Relaxed point defects in LiSiAsSe (Pca21)

Each is one defect in a periodic cell, named by the atoms that it adds and removes. Nearby atoms may have rearranged, and its site needn't be the most stable one. Unless it was free, the lattice is the bulk crystal's, which may come from another functional.

One interstitial As atom (As17Li16Se16Si16, charge +1), loosely relaxed in r2SCAN+rVV10:
65
Lattice="-6.6914 -8.325 6.3097 6.6914 -8.325 6.3097 -6.6914 8.325 6.3097" pbc="T T T"
Se 0.151 -2.95 2.392
Si -0.692 -0.991 3.063
Li 2.318 -3.46 3.43
As -3.877 1.052 5.432
As -0.528 -1.018 5.454
Se -0.282 -5.345 5.597
Se -3.531 -2.922 5.63
Si -6.193 -7.474 6.238
Si 0.524 -7.351 6.226
Li 0.887 -3.124 6.22
Si -2.784 -0.894 6.191
Si -6.111 0.934 6.214
Li 4.156 -5.255 6.285
Li -5.921 -3.224 6.322
Li -2.603 3.132 6.349
Li -5.897 5.102 6.306
Li -1.71 -3.775 7.113
As -2.632 -6.659 7.802
As -2.869 -9.945 8.598
As 3.762 -9.397 8.6
As -6.23 -7.408 8.614
As 0.375 -7.399 8.627
Se 0.31 -2.86 8.64
As -2.844 -0.96 8.586
As -6.222 0.943 8.614
Se 3.556 -5.514 8.67
Se -6.721 -3.01 8.674
Se 0.36 -11.351 8.812
Se -3.197 2.941 8.753
Se -3.003 -4.728 8.98
Si -4.018 -7.965 9.236
Si -0.635 -9.437 9.377
Si 2.672 -7.442 9.355
Si -7.36 -0.985 9.37
Si -0.596 -0.924 9.353
Si -3.979 0.945 9.378
Li 2.69 -11.536 9.549
Li -4.441 -2.771 9.489
Li -7.446 3.125 9.464
Li -7.491 -5.261 9.557
Li -0.548 -5.066 9.568
As -3.82 -7.383 11.581
Se -10.275 -3.096 11.678
As -0.567 -1.091 11.748
As -0.468 -9.374 11.775
Se -3.642 -2.939 11.826
As -7.2 -1.024 11.759
As -3.904 1.004 11.773
Se -0.169 -13.792 11.857
Se -6.911 -5.416 11.942
As -10.597 0.821 11.912
Se -3.437 -11.301 11.97
Se -0.286 -5.407 11.98
Si -2.713 -9.254 12.522
Si -6.051 -7.4 12.485
Li -2.708 -5.194 12.495
Si -9.448 -1.214 12.517
Si -2.825 -0.975 12.512
Li -5.965 -3.183 12.674
As -2.908 -9.265 14.932
As -6.188 -7.278 14.922
Se -3.113 -5.382 15.001
Li -3.968 -11.529 15.528
Si -3.938 -7.301 15.71
Li -7.503 -5.164 15.756

One interstitial As atom (As17Li16Se16Si16, charge +3), loosely relaxed in r2SCAN+rVV10:
65
Lattice="-6.6914 -8.325 6.3097 6.6914 -8.325 6.3097 -6.6914 8.325 6.3097" pbc="T T T"
Se 0.189 -2.95 2.35
Li 2.53 -3.212 3.105
Si -0.5 -0.937 3.061
As -0.422 -1.03 5.452
As -3.756 1.012 5.465
Se -3.572 -2.926 5.56
Se -0.182 -5.405 5.994
Si 0.639 -7.505 6.143
Si -6.033 0.867 6.118
Si -6.038 -7.395 6.235
Li -2.685 -5.17 6.181
Si -2.684 -0.984 6.189
Li -5.862 5.176 6.243
Li 4.046 -5.194 6.297
Li -5.917 -3.215 6.308
Li 0.912 -3.093 6.338
As 0.603 -7.827 8.533
As -6.249 1.058 8.536
As -2.886 -9.431 8.565
As 3.947 -9.313 8.594
As -6.09 -7.268 8.615
Se 3.173 -5.369 8.628
As -2.805 -0.98 8.582
Se 0.231 -11.47 8.71
Se -6.558 -2.947 8.685
Se 0.252 -2.674 8.729
Se -3.169 2.917 8.71
Se -2.802 -5.473 8.754
As -0.292 -5.547 8.909
Li -7.694 -5.157 9.275
Si -7.339 -0.938 9.276
Si -0.578 -0.661 9.339
Si -3.991 0.933 9.291
Li 2.657 -11.511 9.423
Si -0.693 -9.577 9.406
Si -3.851 -7.475 9.426
Si 2.803 -7.423 9.401
Li -4.249 -3.036 9.47
Li -7.303 3.234 9.754
Li -1.58 -3.395 10.381
Se -0.158 -5.474 11.547
Se -6.869 -5.423 11.653
As -7.197 -1.05 11.669
As -0.477 -0.98 11.717
As -10.52 0.967 11.736
As -3.834 0.99 11.695
Se -3.47 -11.28 11.8
As -0.478 -9.42 11.778
As -3.779 -7.323 11.792
Se -10.176 -3.01 11.911
Se -3.545 -2.962 11.916
Se -0.248 -13.757 12.012
Si -2.73 -9.305 12.527
Si -6.069 -7.337 12.469
Si -9.426 -0.988 12.475
Si -2.713 -0.931 12.503
Li -6.011 -3.236 12.551
Li -9.112 -5.164 12.679
Li -2.527 -5.201 12.721
As -2.911 -9.33 14.904
As -6.149 -7.062 14.865
Se -2.901 -5.388 15.149
Si -3.909 -7.318 15.651
Li -4.108 -11.413 15.872
Li -7.586 -5.163 15.962

One interstitial As atom (As17Li16Se16Si16, charge -1), relaxed in r2SCAN+rVV10:
65
Lattice="-6.6914 -8.325 6.3097 6.6914 -8.325 6.3097 -6.6914 8.325 6.3097" pbc="T T T"
Se 0.284 -2.876 2.48
Si -0.575 -0.888 3.071
As 2.872 -7.255 5.503
As -0.521 -0.989 5.469
As -3.863 0.966 5.521
Se -3.488 -2.982 5.576
Se -0.227 -5.383 5.652
Li -5.988 -3.454 5.948
Si -6.135 -7.411 6.187
Si 0.624 -7.371 6.253
Li 0.738 -3.12 6.286
Si -2.768 -0.977 6.284
Si -6.111 1 6.324
Li -2.685 3.15 6.319
Li -2.598 -5.178 6.444
Li -5.861 5.11 6.377
As -5.827 -1.667 8.175
Se -6.205 -3.984 8.375
As -2.938 -9.377 8.567
As 3.871 -9.31 8.615
As 0.485 -7.322 8.62
As -6.207 -7.229 8.608
Se 0.2 -2.876 8.694
As -2.886 -0.982 8.696
As -6.206 1.48 8.69
Se -3.093 3.023 8.747
Se 3.473 -5.404 8.844
Se 0.237 -11.176 8.852
Se -2.846 -5.51 8.863
Si -0.713 -9.206 9.404
Si -3.932 -7.386 9.362
Si 2.699 -7.419 9.431
Si -0.594 -0.905 9.412
Si -7.293 -0.514 9.423
Si -3.961 1.058 9.411
Li 2.628 -11.408 9.471
Li -0.495 -5.146 9.469
Li -4.054 -3.347 9.47
Li -4.074 -11.493 9.624
Li -7.629 3.463 9.65
Li -7.65 -5.273 9.769
Se -0.402 -13.957 11.572
As -0.455 -9.33 11.838
As -3.843 -7.326 11.76
Se -10.221 -2.911 11.814
As -0.478 -1.102 11.804
As -7.195 -0.969 11.771
As -10.56 1.044 11.795
Se -0.203 -5.359 11.873
Se -3.648 -2.896 11.924
Se -3.527 -11.254 12.037
Se -6.926 -5.383 12.099
Si -9.466 -0.92 12.52
Si -2.747 -0.933 12.519
Si -2.705 -9.238 12.581
Si -6.075 -7.407 12.564
Li -2.6 -5.131 12.552
Li -5.987 -3.1 12.73
Li -2.482 -13.446 12.807
As -6.171 -7.344 14.935
As -2.8 -9.21 14.973
Se -3.169 -5.318 14.999
Li -7.372 -5.164 15.406
Li -4.1 -11.384 15.703
Si -3.943 -7.301 15.703

One interstitial As atom (As17Li16Se16Si16, charge -3), relaxed in r2SCAN+rVV10:
65
Lattice="-6.6914 -8.325 6.3097 6.6914 -8.325 6.3097 -6.6914 8.325 6.3097" pbc="T T T"
Se 0.356 -3.124 2.394
Si -0.472 -1.123 2.956
Se 0.102 -5.338 5.353
Li -2.458 -5.024 5.44
As -0.46 -1.029 5.371
As -3.832 1.031 5.413
Se -3.69 -2.812 5.576
Si -6.003 -7.383 6.185
Li 4.098 -5.388 6.173
Si -2.7 -0.896 6.167
Si -6.109 0.854 6.155
Li -5.954 5.036 6.229
Li 0.619 -3.148 6.415
Li -2.679 3.148 6.402
Si -0.375 -7.084 6.715
Li -5.285 -3.92 7.176
As -2.206 -6.082 7.841
As 3.976 -9.393 8.543
Se 0.372 -11.217 8.566
As -6.06 -7.522 8.556
As -2.752 -0.956 8.557
As -6.02 1.064 8.552
As -2.819 -9.532 8.651
Se 3.857 -5.499 8.698
Se 0.181 -3.076 8.842
Se -2.972 2.953 8.85
As 0.585 -7.23 8.851
Se -6.609 -2.735 8.978
Si -3.709 -7.274 9.126
Si 2.904 -7.436 9.307
Si -0.515 -1.007 9.339
Li -7.384 3.046 9.288
Si -0.547 -9.3 9.357
Se -4.476 -4.959 9.396
Si -7.334 -0.692 9.437
Li 2.625 -11.393 9.459
Li -7.073 -5.278 9.522
Si -3.792 0.953 9.493
Li -4.032 -11.593 9.656
Li -4.282 -2.565 9.727
Li -1.79 -4.517 9.876
As -3.76 -7.349 11.624
As -0.327 -1.017 11.721
As -10.456 0.922 11.74
As -0.439 -9.52 11.771
Se -10.288 -3.039 11.762
As -7.186 -0.827 11.836
As -3.968 0.798 11.805
Se -0.073 -13.669 11.935
Se -0.37 -5.5 11.932
Se -3.24 -3.014 11.875
Se -7.003 -5.423 12.011
Se -3.636 -11.297 12.093
Si -6.032 -7.395 12.407
Li -5.802 -3.129 12.354
Si -2.584 -0.914 12.447
Si -2.702 -9.283 12.481
Si -9.433 -1.119 12.55
Li -2.682 -5.311 12.822
As -6.213 -7.373 14.8
As -2.821 -9.238 14.871
Se -3.155 -5.374 15.244
Li -3.951 -11.571 15.556
Si -4.034 -7.428 15.668
Li -7.233 -5.109 15.748

One interstitial As atom (As17Li16Se16Si16, charge +2, atomic moments summing to 0.5 μB), loosely relaxed in r2SCAN+rVV10:
65
Lattice="-6.6914 -8.325 6.3097 6.6914 -8.325 6.3097 -6.6914 8.325 6.3097" pbc="T T T"
Se 0.288 -3.06 2.415
Si -0.498 -1.064 3.056
Se -3.479 -2.93 5.484
As -0.405 -1.011 5.462
As -3.742 0.991 5.477
Se -0.24 -5.434 6.006
Si -6.029 0.869 6.122
Si 0.652 -7.499 6.16
Si -6.05 -7.376 6.242
Si -2.661 -0.988 6.202
Li -2.74 -5.179 6.31
Li 4.102 -5.176 6.301
Li -5.804 -3.193 6.298
Li -5.929 5.179 6.254
Li 0.849 -3.118 6.363
As 0.74 -7.794 8.544
As -6.241 1.078 8.544
As 3.951 -9.428 8.598
As -2.861 -9.244 8.572
As -6.177 -7.388 8.619
Se -6.648 -2.887 8.605
As -2.821 -1.029 8.596
Se 0.139 -11.429 8.703
Se 3.523 -5.447 8.697
Se -3.344 -5.229 8.72
Se -3.135 2.893 8.686
Se 0.27 -2.734 8.79
As -0.173 -5.59 8.933
Li -7.436 -5.205 9.303
Si -7.376 -0.892 9.287
Si -3.975 0.924 9.295
Li -4.004 -11.468 9.384
Li 2.56 -11.546 9.393
Si -0.669 -9.473 9.398
Si 2.938 -7.464 9.407
Si -3.941 -7.302 9.395
Si -0.582 -0.716 9.351
Li -4.439 -3.034 9.559
Li -7.382 3.21 9.789
Li -1.805 -3.613 10.07
Se -0.122 -5.479 11.542
Se -6.841 -5.372 11.71
As -7.194 -1.053 11.68
As -0.468 -0.96 11.729
As -10.526 0.992 11.737
As -3.823 1.001 11.701
Se -3.519 -11.286 11.83
As -0.474 -9.42 11.775
As -3.77 -7.302 11.774
Se -10.223 -2.97 11.94
Se -3.51 -2.955 11.894
Se -0.19 -13.709 11.998
Si -2.743 -9.304 12.506
Si -6.046 -7.316 12.465
Si -9.43 -0.959 12.484
Si -2.694 -0.929 12.512
Li -9.144 -5.151 12.62
Li -5.953 -3.202 12.596
Li -2.511 -5.202 12.687
As -2.939 -9.311 14.894
As -6.186 -7.099 14.865
Se -2.954 -5.385 15.112
Si -3.949 -7.315 15.65
Li -4.04 -11.516 15.839
Li -7.568 -5.177 15.958

One interstitial As atom (As17Li16Se16Si16, charge -2, atomic moments summing to 0.5 μB), relaxed in r2SCAN+rVV10:
65
Lattice="-6.6914 -8.325 6.3097 6.6914 -8.325 6.3097 -6.6914 8.325 6.3097" pbc="T T T"
Se 0.313 -3.013 2.397
Si -0.541 -1.037 3
Li 2.609 -3.284 3.379
Li -2.385 -4.806 5.169
Se 0.097 -5.334 5.264
As -0.49 -1.007 5.404
As -3.88 1.082 5.41
Se -3.743 -2.741 5.555
Si -6.005 -7.385 6.198
Li 4.191 -5.365 6.188
Si -2.733 -0.846 6.168
Si -6.131 0.838 6.183
Li -5.982 5.049 6.236
Li 0.62 -3.16 6.399
Li -2.619 3.114 6.422
Si -0.358 -7.117 6.586
Li -4.958 -4.097 7.265
As -2.437 -6.209 7.44
Se 0.321 -11.2 8.598
As 3.907 -9.329 8.563
As -6.093 -7.45 8.569
As -2.767 -0.942 8.564
As -6.03 1.003 8.572
As -2.841 -9.553 8.663
Se 3.826 -5.465 8.705
As 0.459 -7.187 8.809
Se 0.176 -3.073 8.837
Se -6.604 -2.806 8.777
Se -2.976 2.96 8.859
Si -3.757 -7.319 9.129
Li -7.338 3.065 9.127
Si 2.809 -7.358 9.306
Si -0.529 -1.002 9.343
Li 2.592 -11.363 9.438
Si -0.586 -9.281 9.387
Si -7.301 -0.802 9.417
Si -3.802 0.967 9.506
Li -7.09 -5.213 9.554
Se -4.19 -4.994 9.567
Li -4.351 -2.523 9.756
Li -1.676 -4.514 9.922
As -3.754 -7.437 11.657
As -0.354 -1.002 11.729
As -0.432 -9.541 11.781
Se -10.299 -3.128 11.784
As -7.152 -0.921 11.814
As -10.436 0.8 11.789
As -3.969 0.873 11.825
Se -3.245 -2.948 11.901
Se 0.058 -13.633 11.963
Se -0.412 -5.506 12.012
Se -6.936 -5.408 12.026
Se -3.625 -11.364 12.118
Si -6.012 -7.403 12.439
Si -2.699 -9.356 12.508
Li -5.746 -3.141 12.483
Si -2.61 -0.85 12.476
Si -9.402 -1.238 12.556
Li -2.777 -5.312 12.784
As -6.187 -7.369 14.838
As -2.806 -9.266 14.899
Se -3.147 -5.358 15.263
Li -3.974 -11.564 15.576
Si -3.988 -7.426 15.676
Li -7.238 -5.105 15.802

One interstitial Li atom (As16Li17Se16Si16, charge +1), relaxed in r2SCAN+rVV10:
65
Lattice="-6.6914 -8.325 6.3097 6.6914 -8.325 6.3097 -6.6914 8.325 6.3097" pbc="T T T"
Se 0.228 -2.908 2.404
Si -0.596 -0.95 3.083
Li -2.73 -5.3 5.331
As -0.468 -1.037 5.482
As -3.828 1.081 5.467
Se -0.203 -5.281 5.63
Se -3.556 -2.881 5.672
Si -2.717 -0.862 6.232
Si -6.07 0.961 6.248
Si -6.114 -7.399 6.253
Si 0.571 -7.318 6.266
Li 4.166 -5.188 6.274
Li -5.902 5.174 6.295
Li -5.947 -3.182 6.422
Li 0.987 -3.134 6.397
Li -2.521 3.122 6.43
Li -1.653 -3.737 7.246
As -2.844 -9.339 8.647
As -6.201 -7.306 8.647
Se -3.169 -5.391 8.563
As -2.841 -1.015 8.632
As -6.176 0.96 8.639
Se 0.218 -11.272 8.747
As 3.833 -9.326 8.656
As 0.472 -7.302 8.659
Se 3.551 -5.387 8.685
Se -6.461 -2.97 8.833
Se 0.205 -2.971 8.809
Se -3.119 2.9 8.818
Si -0.587 -9.291 9.392
Si -3.924 -7.352 9.356
Si 2.741 -7.349 9.376
Si -7.286 -0.978 9.403
Si -0.605 -0.935 9.412
Si -3.952 0.924 9.43
Li -7.263 3.154 9.438
Li -4.097 -11.49 9.465
Li 2.579 -11.47 9.505
Li -7.488 -5.176 9.512
Li -4.089 -3.21 9.546
Li -0.859 -5.238 9.658
As -0.429 -9.332 11.789
As -3.792 -7.294 11.773
As -7.186 -0.959 11.8
As -0.533 -1.02 11.805
As -10.583 0.835 11.793
As -3.858 0.998 11.818
Se -0.138 -13.722 11.887
Se -3.438 -11.26 11.851
Se -6.886 -5.423 11.915
Se -10.19 -3.041 11.934
Se -0.274 -5.384 12.036
Se -3.577 -2.981 11.961
Si -2.681 -9.264 12.513
Si -6.047 -7.397 12.522
Li -5.983 -3.146 12.612
Si -9.425 -1.043 12.564
Si -2.783 -0.983 12.568
Li -2.624 -5.15 12.854
As -2.83 -9.371 14.908
As -6.171 -7.335 14.918
Se -3.058 -5.43 15.305
Si -3.951 -7.465 15.725
Li -4.054 -11.517 15.823
Li -7.416 -5.183 15.793

One interstitial Si atom (As16Li16Se16Si17, charge +4), loosely relaxed in r2SCAN+rVV10:
65
Lattice="-6.6914 -8.325 6.3097 6.6914 -8.325 6.3097 -6.6914 8.325 6.3097" pbc="T T T"
Se 0.338 -2.798 2.454
Si -0.55 -0.849 3.053
Li -2.765 -5.083 5.262
As -0.537 -0.984 5.436
As -3.861 1.136 5.467
Se -3.68 -2.828 5.72
Se -0.244 -5.407 5.828
Si 0.7 -7.545 6.162
Si -6.042 -7.371 6.177
Si -2.773 -0.853 6.184
Li -6.074 -3.207 6.297
Si -6.095 0.959 6.275
Li 0.787 -3.009 6.369
Li -5.77 5.122 6.371
Li -2.624 3.183 6.467
Si -0.667 -5.332 8.107
Li -7.368 3.234 8.547
As -2.855 -9.416 8.604
As 3.873 -9.335 8.633
As 0.553 -7.385 8.569
As -6.169 -7.161 8.591
Se -2.921 -5.384 8.628
Se 3.704 -5.438 8.578
As -2.847 -1.005 8.571
Se 0.294 -11.129 8.717
Se -6.565 -3.06 8.711
As -6.127 0.928 8.677
Se 0.224 -3.313 8.91
Se -3.117 2.971 8.857
Si -3.918 -7.469 9.348
Si -7.25 -1.037 9.347
Si -0.669 -9.277 9.443
Si 2.855 -7.299 9.385
Li -4.205 -3.043 9.351
Si -0.661 -0.978 9.411
Si -3.879 0.956 9.392
Li 2.56 -11.388 9.622
Li -4.081 -11.503 9.671
Li -7.509 -5.112 9.775
Li -1.623 -4.072 10.56
Se -0.025 -13.759 11.627
As -3.838 -7.303 11.732
As -7.152 -1.105 11.738
As -0.488 -9.31 11.806
Se -10.169 -3.033 11.774
Se -3.529 -2.963 11.817
As -0.439 -1.073 11.796
As -10.473 0.885 11.836
As -3.75 1.001 11.773
Se -3.549 -11.252 12.057
Se -6.923 -5.387 12.168
Se -0.382 -5.372 12.228
Li -2.371 -13.47 12.431
Si -2.731 -9.235 12.542
Si -6.074 -7.414 12.51
Si -9.398 -1.082 12.508
Si -2.695 -0.983 12.536
Li -5.874 -3.17 12.626
Li -2.881 -5.194 12.886
As -2.8 -9.296 14.924
As -6.092 -7.536 14.896
Se -3.157 -5.341 15.323
Li -7.309 -5.22 15.451
Li -3.842 -11.558 15.606
Si -3.892 -7.423 15.774

One interstitial Si atom (As16Li16Se16Si17, charge +3, atomic moments summing to 0.5 μB), loosely relaxed in r2SCAN+rVV10:
65
Lattice="-6.6914 -8.325 6.3097 6.6914 -8.325 6.3097 -6.6914 8.325 6.3097" pbc="T T T"
Se 0.34 -2.809 2.472
Si -0.549 -0.862 3.078
Li -2.661 -5.088 5.268
As -0.504 -0.972 5.463
As -3.848 1.085 5.469
Se -3.634 -2.857 5.737
Se -0.207 -5.452 5.888
Si 0.702 -7.588 6.162
Si -6.041 -7.379 6.228
Si -2.743 -0.874 6.22
Li -6.034 -3.188 6.299
Li 0.778 -3.027 6.322
Si -6.088 0.932 6.254
Li -2.56 3.164 6.383
Li -5.804 5.166 6.364
Si -0.545 -5.42 8.232
Li -7.281 3.228 8.519
As -2.857 -9.435 8.607
As 3.887 -9.338 8.62
As 0.561 -7.569 8.553
As -6.117 -7.206 8.625
As -2.798 -0.939 8.605
Se -2.871 -5.443 8.653
Se 3.513 -5.395 8.658
Se -6.536 -3.044 8.705
As -6.171 0.907 8.66
Se 0.277 -11.305 8.76
Se 0.118 -3.052 8.812
Se -3.209 2.976 8.751
Li -4.142 -3.045 9.275
Si -0.659 -9.41 9.427
Si -3.866 -7.467 9.394
Si 2.81 -7.354 9.395
Si -7.284 -1.052 9.352
Si -0.58 -0.828 9.378
Si -3.926 0.962 9.373
Li -4.07 -11.504 9.635
Li 2.598 -11.407 9.615
Li -7.553 -5.153 9.559
Li -1.576 -4.001 10.499
As -7.167 -1.132 11.741
Se -0.13 -13.756 11.798
As -0.489 -9.339 11.799
As -3.817 -7.311 11.773
Se -10.187 -3.013 11.816
Se -3.514 -2.953 11.804
As -0.424 -1.029 11.765
As -10.487 0.923 11.818
As -3.763 0.993 11.76
Se -6.906 -5.383 11.922
Se -3.543 -11.264 12.002
Se -0.318 -5.382 12.145
Si -6.075 -7.357 12.512
Si -9.413 -1.05 12.514
Si -2.67 -0.973 12.519
Li -2.47 -13.488 12.583
Si -2.728 -9.261 12.552
Li -5.883 -3.226 12.64
Li -2.805 -5.18 12.856
As -2.846 -9.31 14.933
As -6.116 -7.256 14.904
Se -3.035 -5.329 15.31
Li -4.08 -11.495 15.702
Si -3.896 -7.371 15.743
Li -7.499 -5.187 15.71

Se in place of one Li atom (As16Li15Se17Si16, charge +1), relaxed in r2SCAN+rVV10:
64
Lattice="-6.6914 -8.325 6.3097 6.6914 -8.325 6.3097 -6.6914 8.325 6.3097" pbc="T T T"
Se 0.273 -2.918 2.39
Si -0.617 -0.976 3.03
As -0.546 -1.089 5.426
As -3.848 1.009 5.446
Se -0.196 -5.267 5.56
Se -3.688 -2.946 5.72
Si -6.077 -7.372 6.215
Si 0.665 -7.197 6.237
Si -2.778 -0.961 6.215
Si -6.101 0.99 6.23
Li -2.575 -5.156 6.338
Li -6.093 -3.17 6.331
Li -5.842 5.14 6.298
Li 0.804 -3.113 6.37
As -2.904 -9.36 8.65
As 3.811 -9.423 8.58
As -6.241 -7.294 8.612
As 0.496 -7.287 8.627
As -2.819 -0.981 8.607
As -6.194 0.947 8.629
Se -3.25 2.95 8.651
Se -3.069 -5.455 8.775
Se 3.614 -5.476 8.766
Se -6.569 -3.05 8.784
Se 0.207 -3 8.775
Se 0.069 -11.274 8.906
Li -4.101 -3.186 9.064
Si -7.294 -1.023 9.291
Si -0.669 -9.196 9.42
Si -3.993 -7.393 9.381
Si 2.743 -7.443 9.37
Si -0.574 -1.003 9.394
Si -3.939 0.954 9.368
Li -7.405 3.172 9.407
Li -4.113 -11.518 9.581
Li 2.532 -11.547 9.607
Li -0.733 -5.185 9.585
Li -7.465 -5.239 9.712
Se -3.523 -2.824 11.594
As -7.233 -0.745 11.723
Se -0.165 -13.744 11.761
As -0.504 -9.293 11.795
As -3.882 -7.389 11.768
As -0.448 -1.032 11.786
As -10.512 0.995 11.778
As -3.783 1.084 11.764
Se -10.141 -2.981 11.855
Se -3.505 -11.325 11.965
Se -0.299 -5.36 12.011
Se -6.766 -5.416 12.065
Si -2.754 -9.303 12.536
Si -6.122 -7.481 12.522
Si -2.7 -0.891 12.501
Li -9.177 -5.223 12.595
Li -2.78 -5.181 12.606
Si -9.49 -0.99 12.571
Li -2.456 -13.489 12.7
Se -5.74 -2.366 12.803
As -2.871 -9.339 14.937
As -6.189 -7.401 14.915
Se -3.13 -5.37 15.079
Li -7.554 -5.33 15.644
Li -4.078 -11.541 15.74
Si -3.946 -7.364 15.681

Se in place of one Li atom (As16Li15Se17Si16, charge +3), loosely relaxed in r2SCAN+rVV10:
64
Lattice="-6.6914 -8.325 6.3097 6.6914 -8.325 6.3097 -6.6914 8.325 6.3097" pbc="T T T"
Se 0.196 -2.91 2.268
Si -0.59 -0.977 3.047
Li 2.451 -3.209 3.259
As -0.531 -1.18 5.441
Se -0.285 -5.274 5.548
As -3.813 1.029 5.475
Se -3.779 -2.9 5.682
Si -6.124 -7.402 6.238
Si -2.776 -0.97 6.212
Si -6.079 0.915 6.161
Li -5.739 5.111 6.191
Si 0.701 -7.103 6.307
Li -2.688 -5.124 6.3
Li -2.57 3.085 6.413
Li 0.817 -3.189 6.461
Li -6.03 -3.262 6.676
Se 0.305 -11.172 8.501
As -6.226 -7.306 8.625
As -2.826 -0.972 8.605
As -6.159 0.986 8.565
As -2.91 -9.394 8.653
As 3.818 -9.315 8.66
As 0.488 -7.223 8.679
Se 3.467 -5.385 8.653
Se -3.061 -5.451 8.758
Se 0.229 -2.946 8.849
Se -3.14 2.989 8.78
Si -0.643 -9.19 9.313
Li -3.943 -3.181 9.289
Se -6.452 -2.989 9.263
Si -3.92 0.978 9.343
Si -3.974 -7.388 9.383
Si 2.743 -7.352 9.412
Si -0.604 -0.952 9.385
Si -7.289 -0.893 9.358
Li -7.353 3.17 9.363
Li 2.718 -11.539 9.537
Li -7.603 -5.266 9.488
Li -0.751 -5.128 9.591
As -0.444 -9.431 11.73
As -3.803 1.14 11.744
Se -0.128 -13.708 11.843
As -3.86 -7.379 11.766
Se -9.964 -2.994 11.808
As -0.558 -1.057 11.778
As -7.264 -0.582 11.765
As -10.571 0.962 11.769
Se -3.546 -11.297 11.928
Se -6.957 -5.63 11.869
Se -3.719 -2.811 11.891
Se -0.263 -5.412 11.988
Se -6.16 -2.85 12.286
Si -2.712 -9.31 12.474
Si -6.08 -7.582 12.545
Li -2.476 -13.448 12.598
Si -9.506 -0.974 12.589
Si -2.776 -0.778 12.61
Li -2.678 -5.28 12.67
As -2.82 -9.364 14.888
As -6.157 -7.366 14.917
Se -3.079 -5.42 15.103
Si -3.915 -7.408 15.674
Li -7.419 -5.247 15.703
Li -4.067 -11.476 15.758

Se in place of one Li atom (As16Li15Se17Si16, charge -1), loosely relaxed in r2SCAN+rVV10:
64
Lattice="-6.6914 -8.325 6.3097 6.6914 -8.325 6.3097 -6.6914 8.325 6.3097" pbc="T T T"
Se 0.299 -2.87 2.358
Si -0.561 -0.94 3.097
As 2.865 -7.19 5.493
Se -3.648 -2.923 5.496
As -0.546 -1.406 5.479
As -3.883 1.048 5.544
Se -0.304 -5.388 5.597
Li -6.008 -3.137 6.118
Si -6.021 -7.378 6.222
Si 0.602 -7.348 6.228
Li -6.001 5.166 6.224
Si -2.799 -0.99 6.253
Si -6.143 0.993 6.269
Li -2.669 -5.093 6.381
Li 0.862 -3.385 6.468
Se -6.402 -2.695 8.506
Se 0.187 -11.055 8.567
As -2.803 -9.232 8.623
As -6.211 -7.244 8.625
As 0.544 -7.181 8.632
As 3.871 -9.214 8.674
As -2.902 -1.066 8.675
As -6.16 1.153 8.656
Se -3.148 -5.303 8.832
Se 3.692 -5.294 8.84
Se 0.269 -2.902 8.832
Se -2.986 2.95 8.812
Li 2.54 -11.38 9.313
Si -0.563 -9.146 9.395
Si -3.964 -7.322 9.367
Si 2.786 -7.261 9.446
Si -0.635 -0.932 9.416
Si -7.248 -0.824 9.399
Si -3.9 0.986 9.4
Li -4.01 -11.441 9.453
Li -0.76 -5.108 9.523
Li -7.225 -4.818 9.541
Li -7.449 3.291 9.466
Li -4.438 -3.373 9.859
Se -7.413 -6.359 11.642
Se -0.17 -13.745 11.826
As -0.489 -9.28 11.772
As -3.884 -7.368 11.783
As -7.081 -1.07 11.805
As -0.495 -0.971 11.798
As -10.456 1.02 11.783
Se -3.533 -11.267 11.92
Se -6.125 -4.399 11.882
Se -0.377 -5.389 11.964
Se -10.276 -2.898 11.953
Se -3.618 -2.758 12.085
Si -2.722 -9.272 12.541
Si -9.357 -0.936 12.534
Si -6.04 -7.863 12.594
Li -2.865 -5.114 12.61
Si -2.718 -0.801 12.593
Li -2.493 -13.445 12.706
Li -9.238 -5.042 12.724
As -2.805 -9.272 14.943
As -6.177 -7.347 14.908
Se -3.149 -5.346 15.08
Si -3.92 -7.344 15.707
Li -7.246 -5.036 15.672
Li -4.02 -11.406 15.832

Se in place of one Li atom (As16Li15Se17Si16, charge -3), loosely relaxed in r2SCAN+rVV10:
64
Lattice="-6.6914 -8.325 6.3097 6.6914 -8.325 6.3097 -6.6914 8.325 6.3097" pbc="T T T"
Se 0.338 -2.924 2.465
Si -0.553 -0.949 3.065
Se -3.533 -2.914 5.381
As -3.855 -7.163 5.466
As -0.451 -1.009 5.469
As -3.82 0.961 5.451
Se -0.227 -5.539 5.597
Si 0.603 -7.567 6.218
Si -6.107 -7.109 6.213
Li 0.692 -3.231 6.231
Si -2.713 -0.993 6.201
Si -6.062 0.786 6.238
Li -6.356 5.22 6.225
Li 4.001 -5.237 6.305
Li -2.58 -5.067 6.347
Li -5.726 -3.087 6.493
As 3.927 -9.426 8.587
As -2.965 -9.157 8.633
As 0.492 -7.416 8.626
As -6.255 -7.243 8.632
As -2.83 -1.144 8.612
As -6.177 0.944 8.629
Se -0.395 -11.385 8.684
Se 0.351 -2.908 8.68
Se -3.096 2.793 8.747
Se 3.555 -5.459 8.761
Se -3.286 -5.216 8.762
Se -6.425 -2.903 8.847
Li 2.182 -11.462 8.933
Li -3.894 -11.485 9.364
Si -0.728 -9.33 9.409
Si 2.767 -7.495 9.352
Si -4.028 -7.226 9.386
Si -0.567 -0.983 9.448
Si -7.354 -0.95 9.443
Si -3.94 0.818 9.389
Li -7.386 3.159 9.447
Li -0.802 -5.049 9.55
Li -7.455 -5.132 9.557
Li -4.318 -3.223 10.274
Se -2.006 -3.158 11.356
As -0.514 -9.475 11.794
As -3.854 -7.312 11.793
As -7.358 -1.157 11.827
As -0.483 -0.704 11.811
As -3.816 0.841 11.769
Se -3.62 -11.276 11.871
Se -0.25 -13.413 12.038
Se -0.311 -5.619 11.981
Se -6.848 -5.348 11.969
Se -10.511 -2.861 12.026
Si -2.774 -9.305 12.53
Si -6.114 -7.361 12.539
Si -2.853 -1.279 12.451
Si -9.605 -0.856 12.536
Li -9.282 -5.078 12.618
Li -3.062 -4.967 12.677
Se -4.802 -2.454 12.741
As -2.889 -9.322 14.932
As -6.217 -7.337 14.932
Se -3.129 -5.34 15.12
Si -3.971 -7.336 15.693
Li -4.049 -11.511 15.875
Li -7.489 -5.294 15.971
